Relaxed structures from a DFT study of CH2NC adsorbed on Ni/Si-terminated NiSi(111)

They can include metastable forms and reference structures, such as a clean host or a free molecule. Learned potentials proposed many of the starting structures, and made any amorphous part.

A slab (C2H2NNi42Si48), relaxed in rev-vdW-DF2 with the first 51 atoms held:
95
Lattice="12.2077 0 0 -3.6401 9.4845 0 0 0 22.5" pbc="T T F"
Si 10.925 0.632 6
Si 5.643 3.794 6
Si 0.36 6.955 6
Ni 10.224 2.833 6.214
Ni 4.942 5.995 6.214
Ni -0.341 9.156 6.214
Si 5.426 0.475 6.349
Si 0.144 3.637 6.349
Si 7.069 6.798 6.349
Si 1.746 1.488 6.425
Si 8.671 4.65 6.425
Si 3.389 7.811 6.425
Ni 3.874 2.291 6.56
Ni -1.409 5.453 6.56
Ni 5.516 8.614 6.56
Si 8.455 1.331 6.774
Si 3.172 4.492 6.774
Si -2.11 7.654 6.774
Ni 6.365 2.25 7.511
Ni 1.083 5.412 7.511
Ni 8.008 8.573 7.511
Ni -0.119 1.743 7.78
Ni 6.806 4.905 7.78
Ni 1.523 8.066 7.78
Si 9.998 2.662 8.517
Si 4.716 5.824 8.517
Si -0.567 8.985 8.517
Ni 2.372 1.702 8.731
Ni 9.297 4.863 8.731
Ni 4.015 8.025 8.731
Si 6.102 0.357 8.942
Si 4.499 2.505 8.866
Si 0.82 3.518 8.942
Si -0.783 5.667 8.866
Si 7.745 6.68 8.942
Si 6.142 8.828 8.866
Ni 8.229 1.16 9.077
Ni 2.947 4.321 9.077
Ni -2.336 7.483 9.077
Si 0.603 0.2 9.291
Si 7.528 3.361 9.291
Si 2.246 6.522 9.291
Ni 10.721 1.119 10.028
Ni 5.438 4.28 10.028
Ni 0.156 7.441 10.028
Ni 4.236 0.612 10.297
Ni -1.046 3.773 10.297
Ni 5.879 6.934 10.297
Si 2.147 1.531 11.033
Si 9.072 4.692 11.033
Si 3.789 7.854 11.033
Ni 1.435 3.724 11.233
Ni 8.351 6.881 11.265
Ni 6.69 0.569 11.351
Si 8.861 1.356 11.39
Si 3.566 4.506 11.409
Si -1.707 7.637 11.413
Si 6.85 8.707 11.415
Si 5.162 2.391 11.457
Si -0.102 5.526 11.517
Ni 0.4 -0.001 11.578
Ni 7.313 3.162 11.57
Ni 2.037 6.349 11.619
Si -0.316 2.221 11.789
Si 6.609 5.373 11.767
Si 1.306 8.539 11.792
Ni -0.816 9.439 12.527
Ni 9.766 3.127 12.58
Ni 4.473 6.265 12.557
Ni 4.972 8.904 12.688
Ni 3.281 2.611 12.835
Ni -2.001 5.758 12.869
Si 1.252 3.416 13.624
Ni 5.772 2.513 13.701
Si 8.148 6.577 13.666
Ni 7.371 8.812 13.654
Ni 0.443 5.67 13.772
Si 0.923 0.026 13.938
Si 6.997 0.6 13.938
Si 7.896 3.355 13.9
Ni 6.38 5.03 13.944
Si 9.519 1.161 13.985
Ni -0.505 1.84 13.981
Si 4.208 4.357 14.014
Ni 1.017 8.195 13.976
Si 4.254 0.912 14.065
Si 2.591 6.243 14.134
Si -1.137 7.547 14.059
Si 5.754 7.295 14.212
Si -1.085 4.06 14.278
C 2.711 8.505 14.772
N 3.304 7.468 15.361
C 4.679 7.493 15.836
H 4.895 8.46 16.317
H 4.848 6.674 16.547

A slab (C2H2NNi42Si48), relaxed in rev-vdW-DF2 with the first 51 atoms held:
95
Lattice="12.2077 0 0 -3.6401 9.4845 0 0 0 22.5" pbc="T T F"
Si 10.925 0.632 6
Si 5.643 3.794 6
Si 0.36 6.955 6
Ni 10.224 2.833 6.214
Ni 4.942 5.995 6.214
Ni -0.341 9.156 6.214
Si 5.426 0.475 6.349
Si 0.144 3.637 6.349
Si 7.069 6.798 6.349
Si 1.746 1.488 6.425
Si 8.671 4.65 6.425
Si 3.389 7.811 6.425
Ni 3.874 2.291 6.56
Ni -1.409 5.453 6.56
Ni 5.516 8.614 6.56
Si 8.455 1.331 6.774
Si 3.172 4.492 6.774
Si -2.11 7.654 6.774
Ni 6.365 2.25 7.511
Ni 1.083 5.412 7.511
Ni 8.008 8.573 7.511
Ni -0.119 1.743 7.78
Ni 6.806 4.905 7.78
Ni 1.523 8.066 7.78
Si 9.998 2.662 8.517
Si 4.716 5.824 8.517
Si -0.567 8.985 8.517
Ni 2.372 1.702 8.731
Ni 9.297 4.863 8.731
Ni 4.015 8.025 8.731
Si 6.102 0.357 8.942
Si 4.499 2.505 8.866
Si 0.82 3.518 8.942
Si -0.783 5.667 8.866
Si 7.745 6.68 8.942
Si 6.142 8.828 8.866
Ni 8.229 1.16 9.077
Ni 2.947 4.321 9.077
Ni -2.336 7.483 9.077
Si 0.603 0.2 9.291
Si 7.528 3.361 9.291
Si 2.246 6.522 9.291
Ni 10.721 1.119 10.028
Ni 5.438 4.28 10.028
Ni 0.156 7.441 10.028
Ni 4.236 0.612 10.297
Ni -1.046 3.773 10.297
Ni 5.879 6.934 10.297
Si 2.147 1.531 11.033
Si 9.072 4.692 11.033
Si 3.789 7.854 11.033
Ni 1.445 3.719 11.228
Ni 8.35 6.874 11.276
Ni 6.686 0.574 11.357
Si 8.862 1.371 11.377
Si 3.578 4.507 11.431
Si -1.703 7.629 11.416
Si 6.873 8.709 11.377
Si 5.174 2.395 11.469
Si -0.109 5.521 11.493
Ni 7.317 3.154 11.56
Ni 2.028 6.346 11.636
Ni -3.224 9.481 11.566
Si -0.306 2.222 11.787
Si 6.584 5.368 11.796
Si 1.318 8.537 11.796
Ni -0.816 9.431 12.527
Ni 9.761 3.128 12.59
Ni 4.468 6.291 12.591
Ni 5 8.919 12.615
Ni 3.326 2.586 12.864
Ni -2.022 5.737 12.862
Si 1.262 3.379 13.61
Ni 7.396 8.814 13.597
Ni 5.838 2.518 13.738
Ni 0.399 5.612 13.721
Si 8.135 6.596 13.667
Si 7.905 3.53 13.848
Si 0.939 0.038 13.927
Si 9.584 1.146 13.94
Si 4.41 0.834 13.986
Ni -0.483 1.831 13.985
Si 4.22 4.354 14.047
Ni 6.347 5.122 14.008
Ni 0.945 8.134 13.964
Si 7.209 0.709 14.085
Si 2.548 6.178 14.075
Si -1.197 7.52 14.055
Si 5.713 7.391 14.24
Si -1.096 4.028 14.292
C 2.56 7.889 14.814
N 3.5 8.709 15.249
C 4.735 8.088 15.787
H 5.339 8.842 16.311
H 4.44 7.303 16.497
